Relaxed structures: Fm-3m CaTe(100) on Fm-3m BaF2(111)

5 cells of CaTe(100) on 6 of BaF2(111), with [011] along [10-1]; the film is strained by +0.6% and −3.2% in the plane and +0.7% along its normal. The learned potential PET-MAD placed the film on the substrate, for up to three pairs of terminations. DFT then relaxed up to 6 Å on each side of the interface, with the rest of the substrate held and the rest of the film rigid, and the same atoms of each slab alone.

The interface (36 Ba, 30 Ca, 72 F and 30 Te atoms), relaxed in r2SCAN+rVV10:
168
Lattice="4.3524 0 0 0 22.6157 0 0 0 51.2" pbc="T T F"
F 0.001 -0.002 6.537
F 2.177 3.768 6.537
F 0.001 7.537 6.537
F 2.177 11.306 6.537
F 0.001 15.075 6.537
F 2.177 18.845 6.537
Ba 2.173 1.251 7.362
Ba 4.349 5.02 7.362
Ba 2.173 8.79 7.362
Ba 4.349 12.559 7.362
Ba 2.173 16.328 7.362
Ba 4.349 20.097 7.362
F 4.352 2.509 8.269
F 2.175 6.278 8.269
F 4.352 10.048 8.269
F 2.175 13.817 8.269
F 4.352 17.586 8.269
F 2.175 21.355 8.269
F 2.177 1.258 10.006
F 0.001 5.027 10.006
F 2.177 8.797 10.006
F 0.001 12.566 10.006
F 2.177 16.335 10.006
F 0.001 20.105 10.006
Ba 4.348 2.512 10.915
Ba 2.172 6.282 10.915
Ba 4.348 10.051 10.915
Ba 2.172 13.82 10.915
Ba 4.348 17.59 10.915
Ba 2.172 21.359 10.915
F 0 0 11.817
F 2.176 3.769 11.817
F 0 7.539 11.817
F 2.176 11.308 11.817
F 0 15.077 11.817
F 2.176 18.846 11.817
F 0 2.513 13.593
F 2.176 6.282 13.593
F 0 10.051 13.593
F 2.176 13.821 13.593
F 0 17.59 13.593
F 2.176 21.359 13.593
Ba 0 0 14.482
Ba 2.176 3.769 14.482
Ba 0 7.539 14.482
Ba 2.176 11.308 14.482
Ba 0 15.077 14.482
Ba 2.176 18.846 14.482
F 2.176 1.256 15.37
F 0 5.026 15.37
F 2.176 8.795 15.37
F 0 12.564 15.37
F 2.176 16.334 15.37
F 0 20.103 15.37
F 0 0 17.147
F 2.176 3.769 17.147
F 0 7.539 17.147
F 2.176 11.308 17.147
F 0 15.077 17.147
F 2.176 18.846 17.147
Ba 2.176 1.256 18.036
Ba 0 5.026 18.036
Ba 2.176 8.795 18.036
Ba 0 12.564 18.036
Ba 2.176 16.334 18.036
Ba 0 20.103 18.036
F 0 2.513 18.924
F 2.176 6.282 18.924
F 0 10.051 18.924
F 2.176 13.821 18.924
F 0 17.59 18.924
F 2.176 21.359 18.924
F 2.176 1.256 20.701
F 0 5.026 20.701
F 2.176 8.795 20.701
F 0 12.564 20.701
F 2.176 16.334 20.701
F 0 20.103 20.701
Ba 0 2.527 21.63
Ba 2.133 6.31 21.634
Ba 0.04 10.061 21.595
Ba 2.222 13.818 21.558
Ba 4.295 17.568 21.586
Ba 2.177 21.355 21.606
F 2.238 11.302 22.395
F 0.103 15.161 22.401
F 4.282 7.483 22.539
F 2.181 3.756 22.593
F 2.07 18.87 22.566
F 0.005 22.603 22.591
F 2.427 14.093 24.047
F 0.308 9.881 24.169
F 4.073 17.587 24.312
F 2.173 21.319 24.349
F 0.021 2.5 24.385
F 1.995 6.334 24.377
F 0.166 12.63 24.808
Ba 2.333 11.503 25.009
Ba 0.339 15.066 25.09
Ba 1.85 18.819 25.192
Ba 2.166 3.744 25.287
Ba 4.189 7.643 25.256
Ba 0.048 22.516 25.285
F 3.892 19.861 26.269
F 2.589 1.309 26.354
F 3.659 5.413 26.479
F 3.066 9.606 26.522
F 2.652 15.028 26.546
Te 1.035 17.199 28.439
Te 0.961 12.478 28.485
Te 1.022 3.455 28.646
Te 1.061 7.877 28.64
Ca 3.089 14.799 28.645
Ca 3.35 19.464 28.617
Te 1.097 21.673 28.599
Ca 3.149 1.293 28.668
Ca 3.259 5.682 28.699
Ca 3.204 10.146 28.65
Ca 1.03 12.526 31.735
Ca 1.041 17.092 31.747
Te 3.228 1.234 31.829
Ca 1.048 3.491 31.839
Ca 1.04 7.994 31.812
Te 3.21 10.265 31.823
Te 3.21 14.824 31.796
Te 3.224 19.348 31.787
Ca 1.053 21.608 31.819
Te 3.22 5.732 31.854
Ca 3.224 1.241 34.992
Te 1.047 3.502 34.992
Ca 3.224 5.764 34.992
Te 1.047 8.025 34.992
Ca 3.224 10.287 34.992
Te 1.047 12.549 34.992
Ca 3.224 14.81 34.992
Te 1.047 17.072 34.992
Ca 3.224 19.333 34.992
Te 1.047 21.595 34.992
Te 3.224 1.241 38.193
Ca 1.047 3.502 38.193
Te 3.224 5.764 38.193
Ca 1.047 8.025 38.193
Te 3.224 10.287 38.193
Ca 1.047 12.549 38.193
Te 3.224 14.81 38.193
Ca 1.047 17.072 38.193
Te 3.224 19.333 38.193
Ca 1.047 21.595 38.193
Ca 3.228 1.243 41.411
Te 1.05 3.503 41.356
Ca 3.228 5.766 41.411
Te 1.05 8.026 41.356
Ca 3.228 10.289 41.411
Te 1.05 12.549 41.356
Ca 3.228 14.812 41.411
Te 1.05 17.073 41.356
Ca 3.228 19.335 41.411
Te 1.05 21.596 41.356
Ca 1.054 3.502 44.46
Ca 1.054 8.025 44.46
Ca 1.054 12.548 44.46
Ca 1.054 17.071 44.46
Ca 1.054 21.594 44.46
Te 3.23 1.24 44.634
Te 3.23 5.763 44.634
Te 3.23 10.286 44.634
Te 3.23 14.81 44.634
Te 3.23 19.333 44.634

The strained slab of Fm-3m CaTe(100) alone (30 Ca and 30 Te atoms), relaxed in r2SCAN+rVV10:
60
Lattice="4.3524 0 0 0 22.6157 0 0 0 30.24" pbc="T T F"
Te 1.067 3.532 7.078
Te 1.066 8.058 7.08
Te 1.065 12.581 7.079
Te 1.065 17.106 7.081
Te 1.065 21.625 7.079
Ca 3.244 1.271 7.255
Ca 3.244 5.794 7.255
Ca 3.244 10.32 7.256
Ca 3.242 14.843 7.255
Ca 3.243 19.363 7.255
Ca 1.065 3.534 10.297
Ca 1.066 8.057 10.297
Ca 1.065 12.58 10.297
Ca 1.064 17.104 10.298
Ca 1.064 21.627 10.297
Te 3.24 1.271 10.356
Te 3.24 5.796 10.356
Te 3.241 10.318 10.356
Te 3.239 14.842 10.356
Te 3.239 19.366 10.356
Ca 3.24 1.273 13.519
Te 1.064 3.535 13.519
Ca 3.24 5.797 13.519
Te 1.064 8.058 13.519
Ca 3.24 10.32 13.519
Te 1.064 12.581 13.519
Ca 3.24 14.843 13.519
Te 1.064 17.104 13.519
Ca 3.24 19.366 13.519
Te 1.064 21.628 13.519
Te 3.24 1.273 16.72
Ca 1.064 3.535 16.72
Te 3.24 5.797 16.72
Ca 1.064 8.058 16.72
Te 3.24 10.32 16.72
Ca 1.064 12.581 16.72
Te 3.24 14.843 16.72
Ca 1.064 17.104 16.72
Te 3.24 19.366 16.72
Ca 1.064 21.628 16.72
Ca 3.244 1.275 19.938
Te 1.066 3.536 19.884
Ca 3.244 5.798 19.938
Te 1.066 8.059 19.884
Ca 3.244 10.322 19.938
Te 1.066 12.582 19.884
Ca 3.244 14.845 19.938
Te 1.066 17.105 19.884
Ca 3.244 19.368 19.938
Te 1.066 21.628 19.884
Ca 1.071 3.534 22.988
Ca 1.071 8.058 22.988
Ca 1.071 12.581 22.988
Ca 1.071 17.104 22.988
Ca 1.071 21.627 22.988
Te 3.246 1.273 23.162
Te 3.246 5.796 23.162
Te 3.246 10.319 23.162
Te 3.246 14.842 23.162
Te 3.246 19.366 23.162
